Relaxed structures from a DFT study of P at the coincidence interface of Mo(110) with Ti-terminated TiN(111)

They can include metastable forms and reference structures, such as a clean host or a free molecule. Learned potentials proposed many of the starting structures, and made any amorphous part.

A periodic cell (Mo83N39PTi52), relaxed in r2SCAN with the first 40 atoms held:
175
Lattice="7.2762 2.5725 0 -1.819 12.8626 0 1.4082 1.3979 23.1221" pbc="T T T"
N 3.259 3.461 18.85
N 6.189 3.461 18.849
N 0.016 13.747 18.849
N 1.681 6.017 18.855
N 4.643 6.024 18.851
N 7.595 6.029 18.851
N 3.031 8.578 18.867
N 5.992 8.583 18.862
N 7.358 11.148 18.868
N 1.496 11.155 18.86
N 4.421 11.15 18.865
N 2.935 13.741 18.851
N 5.852 13.734 18.855
Ti 1.846 2.611 20.042
Ti 4.768 2.605 20.049
Ti 3.209 5.189 20.025
Ti 6.176 5.189 20.032
Ti 1.546 7.737 20.031
Ti 4.521 7.745 20.024
Ti 7.502 7.755 20.022
Ti 2.92 10.304 20.05
Ti 5.861 10.306 20.041
Ti -0.001 10.304 20.053
Ti 1.472 12.885 20.053
Ti 4.369 12.88 20.054
Ti 5.852 15.462 20.052
Mo 3.229 3.897 22.427
Mo 5.931 3.897 22.409
Mo 2.426 6.517 22.389
Mo 5.132 6.501 22.402
Mo 7.82 6.482 22.423
Mo 1.534 9.121 22.399
Mo 4.26 9.118 22.399
Mo 6.982 9.105 22.392
Mo 0.562 11.66 22.371
Mo 3.323 11.675 22.378
Mo 6.073 11.687 22.39
Mo -0.437 14.193 22.389
Mo 2.311 14.204 22.375
Mo 5.072 14.217 22.37
Mo 0.957 1.24 1.502
Mo 0.057 3.82 1.527
Mo 2.778 3.818 1.524
Mo 5.503 3.817 1.508
Mo 1.897 6.392 1.511
Mo 4.616 6.393 1.53
Mo 0.981 8.973 1.479
Mo 3.715 8.969 1.484
Mo 6.447 8.967 1.5
Mo 0.055 11.541 1.469
Mo 2.787 11.545 1.471
Mo 5.521 11.547 1.47
Mo 1.868 14.107 1.488
Mo 4.598 14.109 1.481
Mo 1.885 2.532 3.733
Mo 4.612 2.529 3.733
Mo 0.971 5.107 3.734
Mo 3.704 5.104 3.736
Mo 6.435 5.101 3.738
Mo 0.06 7.679 3.713
Mo 2.785 7.683 3.726
Mo 5.515 7.679 3.728
Mo -0.844 10.252 3.715
Mo 1.885 10.252 3.707
Mo 4.613 10.252 3.711
Mo 0.97 12.823 3.716
Mo 3.702 12.826 3.708
Mo 5.519 15.398 3.718
Mo 0.972 8.971 5.949
Mo 3.701 8.963 5.944
Mo 2.794 11.541 5.944
Mo 5.517 11.545 5.94
Mo 0.991 1.234 5.985
Mo 0.063 3.818 5.968
Mo 2.792 3.819 5.973
Mo 5.531 3.817 5.975
Mo 1.88 6.393 5.959
Mo 4.611 6.389 5.963
Mo 6.424 8.975 5.965
Mo 0.068 11.537 5.951
Mo 1.897 14.112 5.96
Mo 4.621 14.111 5.959
Mo 1.894 2.529 8.203
Mo 4.637 2.538 8.203
Mo 0.959 5.095 8.195
Mo 3.696 5.101 8.201
Mo 6.435 5.1 8.207
Mo 0.04 7.677 8.15
Mo 2.767 7.672 8.17
Mo 5.505 7.671 8.182
Mo -0.819 10.254 8.18
Mo 1.897 10.25 8.156
Mo 4.584 10.254 8.159
Mo 1.016 12.817 8.193
Mo 3.728 12.837 8.18
Mo 5.549 15.393 8.206
Mo 1.042 1.241 10.413
Mo 2.777 3.808 10.411
Mo 5.546 3.821 10.418
Mo 1.804 6.354 10.39
Mo 4.538 6.357 10.388
Mo 7.293 6.365 10.404
Mo 0.909 8.923 10.394
Mo 6.355 8.939 10.383
Mo 3.623 8.961 10.371
Mo 0.221 11.554 10.389
Mo 5.495 11.554 10.379
P 2.877 11.683 10.353
Mo 1.978 14.148 10.389
Mo 4.725 14.141 10.411
Ti 1.808 2.595 12.727
Ti 4.707 2.589 12.729
Ti 0.34 5.177 12.733
Ti 3.271 5.176 12.728
Ti 6.183 5.172 12.727
Ti 4.663 7.755 12.733
Ti 2.995 10.328 12.66
Ti 1.416 12.869 12.697
Ti 5.789 15.454 12.732
Ti 1.701 7.749 12.758
Ti 0.024 10.293 12.761
Ti 5.992 10.311 12.763
Ti 4.367 12.895 12.753
N 3.254 1.732 13.922
N 1.773 4.327 13.916
N 4.697 4.321 13.922
N 7.614 4.316 13.929
N 0.223 6.902 13.913
N 3.178 6.909 13.907
N 6.114 6.907 13.908
N 1.577 9.47 13.91
N 4.521 9.48 13.902
N 0.009 12.023 13.929
N 2.94 12.027 13.888
N 5.886 12.03 13.939
N 4.362 14.597 13.939
Ti 3.221 3.466 15.129
Ti 6.147 3.459 15.129
Ti 1.702 6.046 15.13
Ti 4.635 6.046 15.126
Ti 7.568 6.042 15.127
Ti 0.133 8.604 15.14
Ti 3.085 8.62 15.12
Ti 6.036 8.615 15.132
Ti 1.521 11.173 15.114
Ti 4.453 11.17 15.12
Ti -0.018 13.746 15.123
Ti 2.906 13.738 15.116
Ti 5.846 13.742 15.139
N 1.791 2.599 16.383
N 4.718 2.596 16.386
N 3.197 5.17 16.381
N 6.134 5.172 16.381
N 1.63 7.745 16.385
N 4.577 7.745 16.38
N 7.526 7.744 16.38
N 0.069 10.314 16.393
N 3.004 10.314 16.387
N 5.952 10.316 16.388
N 1.476 12.884 16.39
N 4.404 12.883 16.39
N 5.827 15.459 16.391
Ti 1.747 4.311 17.646
Ti 3.121 6.874 17.64
Ti 6.074 6.879 17.643
Ti 1.562 9.439 17.645
Ti 4.501 9.439 17.639
Ti 7.447 9.441 17.642
Ti 2.974 12.017 17.646
Ti 5.903 12.011 17.649
Ti 4.691 4.315 17.652
Ti 7.632 4.314 17.653
Ti 0.048 12.02 17.651
Ti 1.47 14.602 17.653
Ti 4.396 14.598 17.655

A periodic cell (Mo83N39PTi52), relaxed in r2SCAN with the first 40 atoms held:
175
Lattice="7.2762 2.5725 0 -1.819 12.8626 0 1.4082 1.3979 23.1221" pbc="T T T"
N 3.259 3.461 18.85
N 6.189 3.461 18.849
N 0.016 13.747 18.849
N 1.681 6.017 18.855
N 4.643 6.024 18.851
N 7.595 6.029 18.851
N 3.031 8.578 18.867
N 5.992 8.583 18.862
N 7.358 11.148 18.868
N 1.496 11.155 18.86
N 4.421 11.15 18.865
N 2.935 13.741 18.851
N 5.852 13.734 18.855
Ti 1.846 2.611 20.042
Ti 4.768 2.605 20.049
Ti 3.209 5.189 20.025
Ti 6.176 5.189 20.032
Ti 1.546 7.737 20.031
Ti 4.521 7.745 20.024
Ti 7.502 7.755 20.022
Ti 2.92 10.304 20.05
Ti 5.861 10.306 20.041
Ti -0.001 10.304 20.053
Ti 1.472 12.885 20.053
Ti 4.369 12.88 20.054
Ti 5.852 15.462 20.052
Mo 3.229 3.897 22.427
Mo 5.931 3.897 22.409
Mo 2.426 6.517 22.389
Mo 5.132 6.501 22.402
Mo 7.82 6.482 22.423
Mo 1.534 9.121 22.399
Mo 4.26 9.118 22.399
Mo 6.982 9.105 22.392
Mo 0.562 11.66 22.371
Mo 3.323 11.675 22.378
Mo 6.073 11.687 22.39
Mo -0.437 14.193 22.389
Mo 2.311 14.204 22.375
Mo 5.072 14.217 22.37
Mo 0.947 1.246 1.501
Mo 0.048 3.822 1.529
Mo 2.768 3.822 1.524
Mo 5.494 3.819 1.508
Mo 1.886 6.395 1.511
Mo 4.606 6.396 1.529
Mo 0.975 8.974 1.48
Mo 3.708 8.969 1.484
Mo 6.439 8.968 1.499
Mo 0.044 11.544 1.47
Mo 2.779 11.546 1.472
Mo 5.514 11.548 1.47
Mo 1.859 14.107 1.487
Mo 4.589 14.111 1.481
Mo 1.864 2.535 3.732
Mo 4.589 2.54 3.727
Mo 0.955 5.111 3.736
Mo 3.683 5.108 3.733
Mo 6.412 5.112 3.742
Mo 0.048 7.684 3.716
Mo 2.774 7.685 3.733
Mo 5.5 7.684 3.731
Mo -0.855 10.253 3.709
Mo 1.872 10.257 3.704
Mo 4.599 10.257 3.711
Mo 0.953 12.829 3.713
Mo 3.686 12.829 3.706
Mo 5.498 15.402 3.719
Mo 0.043 11.544 5.946
Mo 5.497 11.547 5.939
Mo 0.954 1.255 5.965
Mo 0.034 3.827 5.969
Mo 2.761 3.84 5.987
Mo 5.495 3.83 5.974
Mo 1.863 6.403 5.96
Mo 4.59 6.404 5.973
Mo 0.951 8.963 5.953
Mo 3.683 8.968 5.952
Mo 6.407 8.97 5.958
Mo 2.775 11.535 5.952
Mo 1.865 14.117 5.957
Mo 4.591 14.119 5.951
Mo -0.854 10.266 8.15
Mo 1.863 10.26 8.14
Mo 1.864 2.538 8.203
Mo 4.596 2.544 8.201
Mo 0.917 5.123 8.198
Mo 3.664 5.114 8.212
Mo 6.396 5.108 8.204
Mo 0.014 7.686 8.17
Mo 2.739 7.686 8.186
Mo 5.472 7.689 8.22
Mo 4.602 10.257 8.162
Mo 0.962 12.844 8.175
Mo 3.688 12.84 8.163
Mo 5.509 15.407 8.188
Mo 1.002 1.267 10.41
Mo 2.741 3.839 10.41
Mo 5.512 3.839 10.418
Mo 1.716 6.375 10.391
Mo 4.494 6.377 10.411
Mo 7.265 6.359 10.392
Mo 3.594 8.944 10.393
Mo 0.887 8.965 10.392
Mo 5.465 11.53 10.365
Mo 0.105 11.573 10.363
Mo 2.783 11.56 10.354
Mo 1.936 14.147 10.401
Mo 4.676 14.143 10.378
P 6.19 8.705 10.564
Ti 1.808 2.598 12.725
Ti 4.704 2.59 12.726
Ti 0.349 5.188 12.692
Ti 3.278 5.178 12.727
Ti 6.185 5.168 12.729
Ti 6.034 10.276 12.689
Ti 1.429 12.87 12.733
Ti 4.372 12.859 12.736
Ti 5.787 15.446 12.729
Ti 4.689 7.738 12.753
Ti 1.751 7.755 12.765
Ti 0.054 10.286 12.757
Ti 3.043 10.299 12.759
N 3.259 1.733 13.928
N 1.774 4.328 13.911
N 4.699 4.318 13.922
N 7.621 4.311 13.927
N 0.247 6.904 13.894
N 3.198 6.899 13.917
N 6.132 6.899 13.913
N 1.589 9.462 13.923
N 4.562 9.467 13.907
N 0.016 12.016 13.928
N 2.957 12.022 13.926
N 5.906 12.009 13.911
N 4.362 14.586 13.927
Ti 3.23 3.457 15.125
Ti 6.153 3.453 15.124
Ti 1.708 6.037 15.119
Ti 4.64 6.037 15.133
Ti 7.575 6.039 15.12
Ti 0.144 8.604 15.124
Ti 3.1 8.611 15.138
Ti 6.049 8.62 15.126
Ti 1.524 11.162 15.13
Ti 4.479 11.17 15.123
Ti -0.016 13.738 15.123
Ti 2.917 13.736 15.123
Ti 5.853 13.738 15.125
N 1.794 2.596 16.381
N 4.722 2.595 16.387
N 3.2 5.169 16.38
N 6.142 5.169 16.38
N 1.637 7.739 16.384
N 4.591 7.741 16.382
N 7.535 7.742 16.376
N 0.072 10.307 16.393
N 3.016 10.311 16.395
N 5.963 10.31 16.387
N 1.481 12.883 16.393
N 4.412 12.879 16.392
N 5.829 15.454 16.389
Ti 1.749 4.312 17.643
Ti 3.125 6.874 17.641
Ti 6.077 6.879 17.642
Ti 1.565 9.438 17.649
Ti 4.505 9.437 17.642
Ti 7.451 9.44 17.639
Ti 2.977 12.014 17.65
Ti 5.907 12.009 17.645
Ti 4.695 4.312 17.651
Ti 7.634 4.312 17.654
Ti 0.049 12.018 17.65
Ti 1.471 14.602 17.655
Ti 4.399 14.595 17.652

A periodic cell (Mo83N39PTi52), relaxed in r2SCAN with the first 40 atoms held:
175
Lattice="7.2762 2.5725 0 -1.819 12.8626 0 1.4082 1.3979 23.1221" pbc="T T T"
N 3.259 3.461 18.85
N 6.189 3.461 18.849
N 0.016 13.747 18.849
N 1.681 6.017 18.855
N 4.643 6.024 18.851
N 7.595 6.029 18.851
N 3.031 8.578 18.867
N 5.992 8.583 18.862
N 7.358 11.148 18.868
N 1.496 11.155 18.86
N 4.421 11.15 18.865
N 2.935 13.741 18.851
N 5.852 13.734 18.855
Ti 1.846 2.611 20.042
Ti 4.768 2.605 20.049
Ti 3.209 5.189 20.025
Ti 6.176 5.189 20.032
Ti 1.546 7.737 20.031
Ti 4.521 7.745 20.024
Ti 7.502 7.755 20.022
Ti 2.92 10.304 20.05
Ti 5.861 10.306 20.041
Ti -0.001 10.304 20.053
Ti 1.472 12.885 20.053
Ti 4.369 12.88 20.054
Ti 5.852 15.462 20.052
Mo 3.229 3.897 22.427
Mo 5.931 3.897 22.409
Mo 2.426 6.517 22.389
Mo 5.132 6.501 22.402
Mo 7.82 6.482 22.423
Mo 1.534 9.121 22.399
Mo 4.26 9.118 22.399
Mo 6.982 9.105 22.392
Mo 0.562 11.66 22.371
Mo 3.323 11.675 22.378
Mo 6.073 11.687 22.39
Mo -0.437 14.193 22.389
Mo 2.311 14.204 22.375
Mo 5.072 14.217 22.37
Mo 0.945 1.241 1.498
Mo 0.046 3.818 1.532
Mo 2.766 3.818 1.52
Mo 5.492 3.814 1.512
Mo 1.884 6.391 1.518
Mo 4.604 6.392 1.524
Mo 0.971 8.97 1.476
Mo 3.705 8.968 1.488
Mo 6.436 8.964 1.496
Mo 0.043 11.539 1.472
Mo 2.775 11.544 1.467
Mo 5.511 11.544 1.474
Mo 1.857 14.104 1.49
Mo 4.588 14.107 1.474
Mo 1.865 2.526 3.737
Mo 4.592 2.532 3.723
Mo 0.952 5.104 3.733
Mo 3.685 5.101 3.738
Mo 6.415 5.104 3.735
Mo 0.038 7.68 3.722
Mo 2.767 7.678 3.723
Mo 5.496 7.678 3.731
Mo -0.866 10.249 3.705
Mo 1.864 10.249 3.707
Mo 4.59 10.248 3.708
Mo 0.949 12.823 3.712
Mo 3.681 12.822 3.716
Mo 5.496 15.393 3.721
Mo 0.941 8.96 5.941
Mo 0.036 11.536 5.947
Mo 2.759 11.54 5.94
Mo 5.487 11.54 5.948
Mo 0.954 1.246 5.963
Mo 0.032 3.816 5.97
Mo 2.769 3.814 5.973
Mo 5.505 3.802 5.987
Mo 1.854 6.387 5.961
Mo 4.58 6.388 5.965
Mo 3.665 8.973 5.962
Mo 6.398 8.963 5.956
Mo 1.861 14.106 5.962
Mo 4.585 14.105 5.953
Mo 4.552 10.246 8.147
Mo 1.864 2.531 8.204
Mo 4.595 2.526 8.206
Mo 0.925 5.099 8.197
Mo 3.664 5.096 8.204
Mo 6.398 5.097 8.201
Mo 0.003 7.671 8.164
Mo 2.736 7.671 8.176
Mo 5.465 7.668 8.188
Mo -0.871 10.244 8.157
Mo 1.822 10.252 8.16
Mo 0.957 12.832 8.181
Mo 3.686 12.823 8.185
Mo 5.519 15.382 8.198
Mo 0.995 1.273 10.395
Mo 2.746 3.806 10.413
Mo 5.513 3.798 10.412
Mo 1.765 6.349 10.383
Mo 4.509 6.355 10.396
Mo 7.259 6.368 10.404
Mo 3.587 8.948 10.392
Mo 6.311 8.928 10.393
Mo 0.85 8.976 10.379
Mo 5.419 11.505 10.383
Mo 2.728 11.557 10.373
P 0.096 11.692 10.364
Mo 1.927 14.122 10.417
Mo 4.705 14.122 10.393
Ti 1.809 2.587 12.726
Ti 4.709 2.591 12.729
Ti 0.352 5.173 12.731
Ti 3.275 5.171 12.728
Ti 6.183 5.167 12.725
Ti 4.683 7.744 12.74
Ti 1.719 7.75 12.74
Ti 0.064 10.321 12.662
Ti 1.449 12.892 12.745
Ti 4.376 12.867 12.749
Ti 5.787 15.445 12.704
Ti 3.051 10.3 12.772
Ti 6.029 10.31 12.764
N 3.269 1.733 13.934
N 1.78 4.322 13.918
N 4.7 4.317 13.925
N 7.618 4.307 13.92
N 0.243 6.903 13.91
N 3.185 6.905 13.908
N 6.129 6.899 13.914
N 1.585 9.471 13.911
N 4.56 9.468 13.92
N 0.018 12.023 13.889
N 2.961 12.026 13.937
N 5.922 12.036 13.912
N 4.369 14.594 13.927
Ti 3.227 3.459 15.129
Ti 6.157 3.457 15.124
Ti 1.708 6.044 15.129
Ti 4.643 6.041 15.129
Ti 7.576 6.037 15.13
Ti 0.151 8.614 15.122
Ti 3.104 8.609 15.136
Ti 6.047 8.616 15.133
Ti 1.523 11.168 15.119
Ti 4.475 11.173 15.138
Ti -0.013 13.738 15.115
Ti 2.923 13.74 15.135
Ti 5.872 13.743 15.111
N 1.795 2.595 16.383
N 4.725 2.596 16.388
N 3.202 5.168 16.38
N 6.14 5.169 16.381
N 1.635 7.742 16.385
N 4.586 7.741 16.383
N 7.536 7.74 16.382
N 0.073 10.314 16.388
N 3.016 10.315 16.391
N 5.966 10.316 16.389
N 1.481 12.883 16.388
N 4.418 12.886 16.391
N 5.832 15.457 16.387
Ti 1.749 4.312 17.649
Ti 4.695 4.312 17.65
Ti 3.124 6.873 17.642
Ti 6.076 6.879 17.642
Ti 1.565 9.439 17.641
Ti 4.505 9.437 17.645
Ti 7.451 9.441 17.642
Ti 0.05 12.021 17.648
Ti 5.908 12.014 17.646
Ti 7.635 4.313 17.653
Ti 2.977 12.015 17.65
Ti 1.471 14.602 17.655
Ti 4.401 14.597 17.652

A periodic cell (Mo83N39PTi52), relaxed in r2SCAN with the first 40 atoms held:
175
Lattice="7.2762 2.5725 0 -1.819 12.8626 0 1.4082 1.3979 23.1221" pbc="T T T"
N 3.259 3.461 18.85
N 6.189 3.461 18.849
N 0.016 13.747 18.849
N 1.681 6.017 18.855
N 4.643 6.024 18.851
N 7.595 6.029 18.851
N 3.031 8.578 18.867
N 5.992 8.583 18.862
N 7.358 11.148 18.868
N 1.496 11.155 18.86
N 4.421 11.15 18.865
N 2.935 13.741 18.851
N 5.852 13.734 18.855
Ti 1.846 2.611 20.042
Ti 4.768 2.605 20.049
Ti 3.209 5.189 20.025
Ti 6.176 5.189 20.032
Ti 1.546 7.737 20.031
Ti 4.521 7.745 20.024
Ti 7.502 7.755 20.022
Ti 2.92 10.304 20.05
Ti 5.861 10.306 20.041
Ti -0.001 10.304 20.053
Ti 1.472 12.885 20.053
Ti 4.369 12.88 20.054
Ti 5.852 15.462 20.052
Mo 3.229 3.897 22.427
Mo 5.931 3.897 22.409
Mo 2.426 6.517 22.389
Mo 5.132 6.501 22.402
Mo 7.82 6.482 22.423
Mo 1.534 9.121 22.399
Mo 4.26 9.118 22.399
Mo 6.982 9.105 22.392
Mo 0.562 11.66 22.371
Mo 3.323 11.675 22.378
Mo 6.073 11.687 22.39
Mo -0.437 14.193 22.389
Mo 2.311 14.204 22.375
Mo 5.072 14.217 22.37
Mo 0.94 1.242 1.497
Mo 0.042 3.822 1.53
Mo 2.761 3.82 1.521
Mo 5.486 3.819 1.511
Mo 1.88 6.393 1.517
Mo 4.6 6.394 1.526
Mo 0.968 8.971 1.475
Mo 3.702 8.969 1.486
Mo 6.43 8.968 1.496
Mo 0.038 11.541 1.473
Mo 2.773 11.545 1.468
Mo 5.51 11.547 1.473
Mo 1.852 14.106 1.49
Mo 4.582 14.11 1.475
Mo 1.853 2.538 3.732
Mo 4.579 2.538 3.725
Mo 0.941 5.108 3.731
Mo 3.671 5.112 3.742
Mo 6.401 5.107 3.736
Mo 0.036 7.684 3.725
Mo 2.761 7.683 3.725
Mo 5.49 7.683 3.73
Mo -0.87 10.255 3.702
Mo 1.858 10.255 3.706
Mo 4.586 10.255 3.71
Mo 0.942 12.829 3.709
Mo 3.678 12.825 3.708
Mo 5.488 15.4 3.718
Mo 0.937 8.966 5.946
Mo 2.75 11.546 5.937
Mo 5.478 11.535 5.949
Mo 0.936 1.253 5.962
Mo 0.014 3.836 5.983
Mo 2.745 3.829 5.975
Mo 5.481 3.825 5.969
Mo 1.844 6.402 5.968
Mo 4.562 6.398 5.967
Mo 3.662 8.967 5.951
Mo 6.394 8.973 5.952
Mo 0.03 11.534 5.953
Mo 1.847 14.116 5.956
Mo 4.576 14.115 5.95
Mo -0.882 10.262 8.142
Mo 1.842 2.538 8.207
Mo 4.575 2.539 8.196
Mo 0.905 5.113 8.206
Mo 3.637 5.105 8.201
Mo 6.383 5.106 8.204
Mo -0.011 7.685 8.169
Mo 2.718 7.69 8.218
Mo 5.437 7.694 8.187
Mo 1.862 10.258 8.151
Mo 4.547 10.256 8.154
Mo 0.935 12.84 8.169
Mo 3.675 12.839 8.159
Mo 5.488 15.414 8.184
Mo 2.754 11.544 10.334
Mo 0.983 1.275 10.411
Mo 2.724 3.824 10.418
Mo 5.494 3.825 10.414
Mo 4.487 6.348 10.383
Mo 1.712 6.356 10.403
Mo 7.228 6.393 10.404
Mo 6.225 8.947 10.386
Mo 0.822 8.953 10.389
Mo 5.427 11.547 10.386
Mo 0.069 11.57 10.354
Mo 1.925 14.13 10.395
Mo 4.647 14.146 10.378
P 3.362 8.667 10.598
Ti 1.807 2.593 12.726
Ti 4.704 2.585 12.728
Ti 0.362 5.178 12.731
Ti 3.279 5.17 12.73
Ti 6.185 5.172 12.725
Ti 4.699 7.755 12.701
Ti 3.068 10.265 12.693
Ti 1.436 12.863 12.729
Ti 4.379 12.856 12.747
Ti 5.791 15.444 12.728
Ti 1.744 7.735 12.762
Ti 0.078 10.292 12.753
Ti 6.078 10.324 12.779
N 3.261 1.727 13.926
N 1.782 4.322 13.919
N 4.705 4.315 13.923
N 7.619 4.309 13.926
N 0.261 6.897 13.918
N 3.201 6.901 13.911
N 6.13 6.902 13.909
N 1.609 9.462 13.914
N 4.577 9.472 13.891
N 0.024 12.017 13.927
N 2.963 12.005 13.91
N 5.916 12.031 13.93
N 4.367 14.587 13.929
Ti 3.23 3.457 15.126
Ti 6.156 3.451 15.124
Ti 1.71 6.038 15.137
Ti 4.649 6.041 15.122
Ti 7.581 6.033 15.127
Ti 0.162 8.607 15.143
Ti 3.113 8.616 15.13
Ti 6.048 8.609 15.123
Ti 1.537 11.166 15.119
Ti 4.476 11.171 15.121
Ti -0.011 13.738 15.123
Ti 2.92 13.737 15.122
Ti 5.862 13.732 15.127
N 1.797 2.595 16.384
N 4.724 2.592 16.386
N 3.207 5.167 16.38
N 6.141 5.167 16.38
N 1.646 7.74 16.387
N 4.591 7.74 16.379
N 7.538 7.74 16.381
N 0.078 10.311 16.396
N 3.021 10.309 16.389
N 5.968 10.311 16.388
N 1.484 12.88 16.39
N 4.415 12.879 16.392
N 5.832 15.456 16.39
Ti 1.752 4.309 17.649
Ti 3.126 6.874 17.64
Ti 6.078 6.881 17.639
Ti 1.568 9.437 17.644
Ti 4.508 9.437 17.641
Ti 7.454 9.441 17.643
Ti 2.979 12.012 17.646
Ti 4.697 4.311 17.651
Ti 7.634 4.313 17.654
Ti 0.051 12.018 17.651
Ti 5.908 12.012 17.651
Ti 1.472 14.599 17.653
Ti 4.4 14.596 17.652

A periodic cell (Mo83N39PTi52), relaxed in r2SCAN with the first 40 atoms held:
175
Lattice="7.2762 2.5725 0 -1.819 12.8626 0 1.4082 1.3979 23.1221" pbc="T T T"
N 3.259 3.461 18.85
N 6.189 3.461 18.849
N 0.016 13.747 18.849
N 1.681 6.017 18.855
N 4.643 6.024 18.851
N 7.595 6.029 18.851
N 3.031 8.578 18.867
N 5.992 8.583 18.862
N 7.358 11.148 18.868
N 1.496 11.155 18.86
N 4.421 11.15 18.865
N 2.935 13.741 18.851
N 5.852 13.734 18.855
Ti 1.846 2.611 20.042
Ti 4.768 2.605 20.049
Ti 3.209 5.189 20.025
Ti 6.176 5.189 20.032
Ti 1.546 7.737 20.031
Ti 4.521 7.745 20.024
Ti 7.502 7.755 20.022
Ti 2.92 10.304 20.05
Ti 5.861 10.306 20.041
Ti -0.001 10.304 20.053
Ti 1.472 12.885 20.053
Ti 4.369 12.88 20.054
Ti 5.852 15.462 20.052
Mo 3.229 3.897 22.427
Mo 5.931 3.897 22.409
Mo 2.426 6.517 22.389
Mo 5.132 6.501 22.402
Mo 7.82 6.482 22.423
Mo 1.534 9.121 22.399
Mo 4.26 9.118 22.399
Mo 6.982 9.105 22.392
Mo 0.562 11.66 22.371
Mo 3.323 11.675 22.378
Mo 6.073 11.687 22.39
Mo -0.437 14.193 22.389
Mo 2.311 14.204 22.375
Mo 5.072 14.217 22.37
Mo 0.955 1.245 1.498
Mo 0.055 3.825 1.532
Mo 2.775 3.822 1.522
Mo 5.501 3.821 1.512
Mo 1.896 6.397 1.514
Mo 4.613 6.397 1.523
Mo 0.981 8.976 1.476
Mo 3.715 8.973 1.488
Mo 6.447 8.968 1.497
Mo 0.052 11.544 1.475
Mo 2.785 11.549 1.468
Mo 5.521 11.549 1.474
Mo 1.865 14.11 1.491
Mo 4.596 14.112 1.477
Mo 1.876 2.542 3.738
Mo 4.602 2.538 3.725
Mo 0.968 5.112 3.735
Mo 3.699 5.111 3.737
Mo 6.425 5.109 3.732
Mo 0.062 7.687 3.716
Mo 2.788 7.686 3.723
Mo 5.515 7.687 3.739
Mo -0.846 10.258 3.705
Mo 1.888 10.255 3.712
Mo 4.613 10.26 3.708
Mo 0.965 12.83 3.712
Mo 3.698 12.83 3.708
Mo 5.509 15.405 3.721
Mo 0.97 8.975 5.941
Mo 0.06 11.55 5.947
Mo 2.79 11.546 5.943
Mo 0.971 1.26 5.968
Mo 0.063 3.833 5.976
Mo 2.784 3.829 5.969
Mo 5.512 3.843 5.986
Mo 1.878 6.401 5.963
Mo 4.611 6.405 5.965
Mo 3.701 8.965 5.958
Mo 6.431 8.97 5.956
Mo 5.523 11.537 5.954
Mo 1.886 14.12 5.959
Mo 4.613 14.12 5.951
Mo 1.891 10.266 8.144
Mo 4.608 10.26 8.145
Mo 1.883 2.541 8.203
Mo 4.623 2.544 8.197
Mo 0.956 5.118 8.219
Mo 3.68 5.125 8.204
Mo 6.429 5.117 8.212
Mo 0.07 7.686 8.175
Mo 2.767 7.688 8.182
Mo 5.498 7.688 8.198
Mo -0.836 10.267 8.156
Mo 0.987 12.84 8.179
Mo 3.716 12.844 8.168
Mo 5.532 15.412 8.193
Mo 1.023 1.281 10.415
Mo 2.778 3.802 10.399
Mo 5.537 3.855 10.411
Mo 4.504 6.378 10.396
Mo 7.287 6.399 10.418
Mo 0.921 8.947 10.386
Mo 6.367 8.94 10.394
Mo 3.634 8.952 10.389
Mo 5.498 11.54 10.373
Mo 0.138 11.578 10.362
Mo 2.826 11.566 10.359
Mo 1.961 14.144 10.401
Mo 4.697 14.154 10.386
P 1.738 6.169 10.534
Ti 1.809 2.596 12.728
Ti 4.705 2.596 12.725
Ti 0.343 5.169 12.746
Ti 3.263 5.191 12.692
Ti 6.185 5.176 12.726
Ti 1.708 7.717 12.683
Ti 0.045 10.284 12.743
Ti 1.422 12.872 12.733
Ti 4.359 12.868 12.742
Ti 5.786 15.451 12.727
Ti 4.689 7.755 12.751
Ti 3.017 10.293 12.759
Ti 6 10.31 12.769
N 3.259 1.736 13.929
N 1.778 4.325 13.916
N 4.69 4.326 13.914
N 7.614 4.315 13.925
N 0.232 6.901 13.901
N 3.183 6.908 13.896
N 6.128 6.901 13.916
N 1.577 9.443 13.909
N 4.538 9.466 13.917
N 0.009 12.014 13.927
N 2.946 12.019 13.927
N 5.896 12.029 13.928
N 4.358 14.594 13.928
Ti 3.222 3.464 15.12
Ti 6.152 3.454 15.124
Ti 1.704 6.049 15.123
Ti 4.64 6.038 15.118
Ti 7.567 6.036 15.13
Ti 0.145 8.601 15.126
Ti 3.086 8.611 15.123
Ti 6.037 8.613 15.135
Ti 1.513 11.169 15.129
Ti 4.465 11.167 15.135
Ti -0.019 13.741 15.122
Ti 2.91 13.737 15.123
Ti 5.848 13.737 15.125
N 1.794 2.598 16.381
N 4.719 2.597 16.383
N 3.197 5.171 16.375
N 6.134 5.171 16.379
N 1.631 7.738 16.384
N 4.581 7.74 16.381
N 7.534 7.742 16.379
N 0.067 10.307 16.393
N 3.009 10.308 16.393
N 5.957 10.312 16.393
N 1.477 12.882 16.391
N 4.407 12.883 16.395
N 5.826 15.457 16.389
Ti 1.748 4.311 17.646
Ti 4.692 4.315 17.647
Ti 3.122 6.873 17.637
Ti 6.075 6.88 17.642
Ti 1.563 9.434 17.645
Ti 4.502 9.438 17.648
Ti 7.448 9.441 17.641
Ti 2.974 12.014 17.649
Ti 5.905 12.012 17.649
Ti 7.632 4.314 17.653
Ti 0.047 12.018 17.65
Ti 1.47 14.601 17.654
Ti 4.397 14.598 17.654
